Relaxed structures: amorphous Fe59Ni26B15

A learned potential made each cell by melting and quenching, and DFT then relaxed it at 0 K.

A cell of the glass, with its volume free (B14Fe57Ni25), relaxed in r2SCAN:
96
Lattice="10.0872 0 0 0 10.0872 0 0 0 10.0872" pbc="T T T"
Fe 9.273 8.497 0.17
Ni 6.808 9.037 0.212
Ni 9.456 2.458 0.258
B 2.551 0.118 0.377
Fe 1.216 5.971 0.367
Ni 1.784 2.079 0.59
Fe 5.519 3.158 0.694
B 4.411 5.081 1.18
Ni 6.213 1.017 1.297
Fe 8.521 0.447 1.439
Fe 9.123 5.591 1.392
Fe 5.245 7.121 1.464
Fe 6.603 5.148 1.712
Ni 3.021 8.509 1.738
Fe 0.807 3.874 1.803
Fe 3.779 1.075 1.936
Ni 3.331 3.526 1.904
Ni 0.527 7.649 1.92
Fe 1.013 10.06 1.9
Fe 7.829 3.001 1.973
Fe 7.882 7.826 2.02
Fe 2.742 6.065 2.216
Fe 5.512 9.294 2.625
Fe 5.489 2.61 3.03
B 0.767 5.767 2.968
Ni 1.835 2.009 3.145
B 7.967 5.579 3.142
Fe 9.536 1.758 3.315
Fe 4.579 5.128 3.39
Ni 9.211 9.344 3.554
Fe 9.447 4.259 3.714
Fe 6.531 6.914 3.664
Ni 3.093 9.818 3.717
B 3.582 2.775 3.768
Fe 9.292 6.968 3.818
Ni 4.123 7.549 3.812
B 7.288 8.87 3.765
Fe 7.172 0.903 3.859
Fe 1.717 7.699 3.913
Ni 6.734 4.247 4.064
Fe 2.153 4.346 4.08
Ni 0.977 0.303 4.515
Fe 4.712 1.102 4.709
B 6.194 2.559 5.106
Fe 5.645 8.941 5.06
Fe 8.092 5.611 5.332
Fe 0.596 5.727 5.275
Fe 0.45 2.814 5.425
Ni 8.205 2.766 5.437
Fe 4.406 3.764 5.474
Fe 2.63 1.926 5.572
Fe 5.596 6.105 5.6
Ni 3.017 6.247 5.561
Fe 7.931 8.161 5.672
Ni 0.347 8.353 5.701
Fe 8.988 0.456 5.859
Fe 2.86 9.021 5.913
B 4.386 7.57 6.286
Fe 6.663 0.971 6.421
Fe 6.643 4.153 6.646
B 9.294 6.796 6.614
B 6.103 7.75 6.718
Ni 1.032 0.457 6.839
Ni 1.96 4.356 6.838
Fe 9.325 4.555 7.08
Fe 4.395 1.536 7.168
Fe 4.87 9.379 7.325
B 3.582 3.394 7.403
Fe 4.272 5.42 7.544
Fe 1.086 6.632 7.467
Fe 7.361 6.32 7.556
B 1.402 8.727 7.574
Fe 9.883 2.255 7.788
Fe 7.226 9.053 7.822
Fe 3.141 7.618 7.923
Ni 9.522 8.525 7.901
Ni 7.655 2.491 7.988
Fe 2.123 2.211 8.249
Fe 2.842 10.04 8.343
Fe 5.378 3.267 8.393
B 2.351 5.57 8.595
Fe 5.43 7.478 8.747
Ni 6.049 0.896 8.94
Ni 9.41 6.231 8.949
Ni 8.427 0.494 9.075
Fe 0.679 4.087 9.114
Fe 0.626 0.387 9.376
Fe 7.91 4.271 9.549
Ni 3.275 4.092 9.586
Fe 5.628 5.291 9.563
Ni 3.935 1.655 9.735
Fe 1.659 8.302 9.777
B 7.385 2.092 10.02
Fe 3.517 6.584 9.99
Fe 7.418 6.789 9.98
Fe 4.456 9.291 10.05

A cell of the glass, with its volume free (B16Fe61Ni27), relaxed in r2SCAN:
104
Lattice="10.3437 0 0 0 10.3437 0 0 0 10.3437" pbc="T T T"
Fe 6.333 4.462 0.082
Fe 9.869 2.37 0.44
Fe 3.625 3.762 0.496
Fe 10.153 9.445 0.55
Ni 5.913 8.167 0.841
Ni 8.165 0.401 0.993
Fe 1.365 0.953 1.039
Ni 5.371 2.11 1.001
Fe 10.187 6.829 1.059
Ni 1.849 8.174 1.187
Fe 3.711 9.87 1.167
Fe 4.697 6.057 1.261
Fe 8.709 4.848 1.355
Ni 2.291 5.652 1.675
Fe 7.599 2.565 1.791
Fe 1.616 3.262 1.757
Fe 8.166 8.376 1.805
Fe 6.053 0.01 2.013
Ni 6.906 6.128 2.09
B 0.361 5.12 2.187
Fe 3.493 1.6 2.38
Fe 5.404 3.991 2.541
B 3.34 4.192 2.508
Fe 9.792 0.716 2.648
Ni 3.577 7.853 2.746
Fe 9.787 3.313 2.819
Ni 1.932 9.978 2.893
Fe 6.096 8.245 3.229
Fe 10.174 8.661 3.152
Fe 1.381 6.822 3.345
Ni 9.307 6.136 3.485
Fe 5.614 1.774 3.714
Fe 7.563 4.028 3.706
Fe 4.286 9.859 3.728
Ni 1.191 1.918 3.781
B 8.339 2.055 3.774
Ni 3.869 5.643 3.786
B 8.16 7.874 3.93
Fe 7.733 10.211 3.856
Fe 1.428 4.438 3.958
Ni 3.402 3.089 4.176
Fe 6.387 6.19 4.378
B 0.695 0.013 4.47
B 0.198 7.234 4.918
Fe 2.93 0.902 4.98
Fe 5.408 4.014 5.031
Fe 1.926 8.758 4.969
Fe 9.528 3.45 5.242
Fe 9.527 1.121 5.257
Fe 4.521 7.883 5.354
Fe 7.163 1.928 5.459
Fe 9.469 9.008 5.456
Fe 2.439 6.611 5.565
Fe 6.994 8.525 5.567
Ni 5.544 0.037 5.665
B 4.529 5.809 5.719
Fe 8.631 6.529 5.825
Fe 0.446 5.31 5.875
B 3.682 9.603 6.035
Fe 3.001 4.4 6.128
Ni 7.423 4.45 6.064
Fe 1.432 2.531 6.222
Ni 4.445 2.311 6.354
Ni 1.085 0.065 6.543
Fe 6.159 6.672 6.729
Ni 0.478 7.621 6.886
Fe 8.077 10.282 6.945
B 6.256 2.949 6.968
B 9.147 4.676 7.097
B 9.991 1.254 7.29
Fe 8.362 2.582 7.437
Fe 5.205 4.592 7.434
Fe 3.28 0.688 7.518
Fe 2.634 8.559 7.529
Fe 3.857 6.511 7.646
Fe 6.168 0.937 7.796
Fe 8.149 7.866 7.773
Ni 5.211 8.925 7.758
Fe 1.632 5.651 7.865
Ni 0.238 3.653 8.048
Ni 7.482 5.436 8.19
Fe 10.133 9.368 8.329
Fe 2.785 3.585 8.432
B 6.832 3.54 8.51
Ni 9.718 6.053 8.591
Ni 1.124 1.461 8.658
Fe 4.986 2.701 8.958
Ni 9.085 0.943 9.091
B 3.886 9.938 9.074
Fe 5.737 6.732 9.187
B 4.493 4.882 9.319
Fe 1.11 7.554 9.378
Fe 8.673 3.949 9.515
Fe 7.627 9.306 9.568
Ni 1.974 9.748 9.596
B 9.328 7.884 9.667
Ni 7.172 2.013 9.793
Fe 2.89 6.005 9.831
Fe 3.862 8.096 9.923
Ni 5.548 0.07 9.951
Fe 3.27 1.474 10.026
B 1.608 2.802 10.079
Fe 0.752 4.72 10.277
Ni 7.852 6.706 10.26

A cell of the glass, with its volume free (B14Fe57Ni25), relaxed in r2SCAN:
96
Lattice="10.0997 0 0 0 10.0997 0 0 0 10.0997" pbc="T T T"
Ni 9.336 3.914 0.047
Fe 6.864 8.37 0.026
B 7.278 3.579 0.278
Fe 7.48 5.756 0.299
Fe 4.771 7.177 0.286
Fe 2.168 7.132 0.51
Fe 9.971 6.129 0.603
Fe 4.95 9.805 0.659
Fe 0.19 8.642 0.788
Fe 2.374 0.129 0.913
Ni 9.752 0.979 1.029
Fe 6.906 1.107 0.982
B 3.423 8.507 1.204
Fe 4.215 2.133 1.371
Fe 1.655 2.54 1.352
B 8.248 9.571 1.386
Fe 3.385 4.642 1.48
Fe 8.315 7.435 1.718
Fe 8.522 2.89 1.996
Fe 6.057 3.725 1.992
B 1.683 5.943 1.996
Ni 6.038 6.315 2.105
B 0.936 0.282 2.454
Fe 0.48 4.379 2.533
Fe 3.621 6.81 2.455
Fe 6.531 8.764 2.469
Fe 8.266 5.158 2.887
Ni 0.136 6.85 2.926
Fe 1.837 8.514 2.87
Ni 5.505 0.874 2.967
Ni 4.197 9.044 2.996
Ni 2.719 1.008 3.135
Fe 9.431 9.174 3.108
Fe 7.805 0.845 3.241
Ni 0.316 1.982 3.361
Ni 2.467 3.369 3.484
Fe 4.544 4.706 3.694
B 6.476 5.333 3.746
B 9.171 3.643 4.005
Fe 2.186 5.776 4.087
Fe 4.485 2.39 4.229
Fe 6.936 3.228 4.184
Fe 5.111 7.048 4.284
Fe 7.766 7.171 4.254
Fe 1.118 10.076 4.739
Ni 6.192 9.044 4.805
Fe 9.825 5.663 4.933
Fe 4.031 0.112 5.019
Fe 0.368 7.904 5.136
Ni 2.873 8.009 5.094
Fe 8.887 1.94 5.229
Fe 0.834 3.673 5.317
Ni 8.517 9.584 5.266
Ni 6.346 1.112 5.471
Fe 2.425 1.886 5.518
B 5.404 3.314 5.746
Ni 3.438 4.128 5.705
Fe 6.234 5.214 5.773
Fe 8.385 4.21 5.984
B 6.145 7.364 6.069
Ni 4.232 6.383 6.406
Fe 1.786 5.905 6.476
Fe 8.075 6.538 6.61
Fe 0.523 1.18 6.766
B 10.055 6.908 6.909
Fe 4.685 8.823 6.9
Fe 2.42 9.698 6.939
Fe 4.413 1.832 6.981
Ni 6.809 2.764 7.076
Fe 8.153 0.827 7.219
B 2.868 7.554 7.219
Fe 9.713 8.974 7.312
Fe 7.126 8.673 7.399
Ni 1.855 3.698 7.523
B 2.386 1.713 7.69
Fe 9.505 3.037 7.722
Fe 4.886 4.287 7.653
Ni 9.959 5.275 8.004
Fe 5.976 6.621 8.215
Ni 7.476 4.612 8.37
Ni 1.179 7.381 8.434
Fe 6.173 0.463 8.466
B 9.689 1.042 8.672
Ni 3.304 5.877 8.688
Fe 8.741 7.219 8.903
B 5.34 8.686 8.866
Fe 3.597 0.779 9.035
Fe 3.318 8.484 9.011
Ni 1.113 9.858 9.014
Ni 1.115 2.15 9.23
Ni 8.028 2.083 9.28
Fe 5.647 2.532 9.4
Fe 3.343 3.185 9.35
Fe 8.535 9.721 9.398
Fe 1.537 4.72 9.868
Ni 5.315 4.796 10.032

A cell of the glass, with its volume free (B16Fe61Ni27), relaxed in r2SCAN:
104
Lattice="10.3562 0 0 0 10.3562 0 0 0 10.3562" pbc="T T T"
Fe 3.682 7.254 0.098
Fe 2.134 9.293 0.059
Fe 0.98 6.894 0.208
Fe 2.622 4.679 0.511
Fe 8.594 10.113 0.614
Ni 1.033 0.804 0.793
Ni 8.67 3.386 0.801
Ni 0.67 3.128 0.868
Fe 6.278 8.087 1.083
Fe 4.262 9.497 1.076
Ni 3.046 2.358 1.226
B 9.706 1.654 1.398
Fe 7.146 5.202 1.389
Fe 6.284 0.376 1.58
Fe 4.837 5.593 1.571
Fe 8.535 7.191 1.568
Fe 0.131 8.859 1.568
Fe 10.141 5.304 1.716
B 2.17 8.012 1.689
Fe 5.804 2.921 1.759
Ni 8.045 1.579 2.381
Fe 2.561 6.156 2.44
B 0.697 7.051 2.408
Ni 2.348 9.985 2.424
B 7.723 3.594 2.604
Fe 1.668 4.019 2.716
Fe 4.347 1.076 2.796
Fe 4.1 7.924 2.866
Ni 8.062 9.356 2.883
Fe 10.083 0.303 3.092
Fe 1.745 1.712 3.238
Fe 9.814 3.19 3.19
Fe 6.398 7.011 3.248
Fe 3.905 3.732 3.253
Ni 5.775 9.438 3.427
B 4.345 5.837 3.609
Fe 6.138 4.578 3.712
Fe 8.446 5.256 3.68
Fe 9.446 7.575 3.703
Fe 1.516 8.357 3.815
B 5.403 2.455 3.934
B 2.72 5.085 4.233
Fe 0.675 5.775 4.247
Fe 7.526 2.679 4.486
Ni 3.628 9.758 4.511
Ni 3.471 1.875 4.942
Fe 3.127 6.959 4.971
Fe 1.521 3.488 5.106
B 7.192 6.31 5.063
Fe 7.414 8.513 5.101
Fe 5.691 0.726 5.184
Fe 10.005 1.741 5.153
Fe 9.713 9.47 5.175
Fe 1.547 0.045 5.305
Fe 9.489 4.064 5.548
Fe 5.246 5.896 5.539
Ni 5.141 8.25 5.505
Ni 5.21 3.306 5.749
Fe 9.05 6.549 5.881
Fe 7.908 0.586 6.04
Fe 0.79 7.677 6.005
Fe 3.296 4.805 6.241
B 6.791 2.297 6.319
Fe 7.193 4.531 6.258
Fe 2.929 8.796 6.624
Ni 1.892 1.827 6.739
Ni 3.961 0.542 6.891
Ni 0.852 5.365 6.858
B 2.438 6.66 6.892
Ni 10.099 0.606 7.25
Ni 8.83 8.795 7.187
Fe 6.977 6.91 7.296
B 0.68 9.192 7.305
Fe 6.142 9.361 7.316
B 1.979 3.749 7.409
Fe 0.105 3.045 7.582
Ni 8.216 2.493 7.668
Ni 3.808 2.855 7.746
Fe 8.934 5.017 7.734
Fe 4.431 7.028 7.717
Ni 5.286 4.794 7.855
Fe 5.859 1.602 7.964
Fe 9.996 7.129 8.322
Fe 1.975 0.247 8.42
Fe 8.027 0.205 8.524
Fe 1.955 7.84 8.517
Fe 2.689 5.359 8.6
Ni 4.027 9.262 8.831
B 5.68 8.109 9.142
B 9.093 3.602 9.21
Fe 2.058 2.611 9.334
Ni 7.117 4.075 9.258
Ni 7.769 8.182 9.346
Fe 10.305 9.466 9.318
Ni 0.49 4.713 9.409
Fe 9.79 1.652 9.556
Ni 6.126 6.279 9.706
Ni 6.125 9.979 9.747
Fe 4.21 1.112 9.818
B 4.36 5.464 9.754
Fe 4.806 3.51 9.945
Fe 8.66 5.886 9.937
Ni 7.077 1.831 10.141
B 9.48 7.903 10.289
